Relaxed crystal structures

Zr4Ag (I4/mmm), relaxed in r2SCAN:
{"group": "I4/mmm", "cell": {"a": 3.204, "c": 21.381}, "sites": [["Zr", "4e", 0, 0, 0.197], ["Zr", "4e", 0, 0, 0.4062], ["Ag", "2a", 0, 0, 0]]}

Hf4Pd (I4/mmm), relaxed in r2SCAN:
{"group": "I4/mmm", "cell": {"a": 3.209, "c": 20.061}, "sites": [["Hf", "4e", 0, 0, 0.1925], ["Hf", "4e", 0, 0, 0.4118], ["Pd", "2a", 0, 0, 0]]}
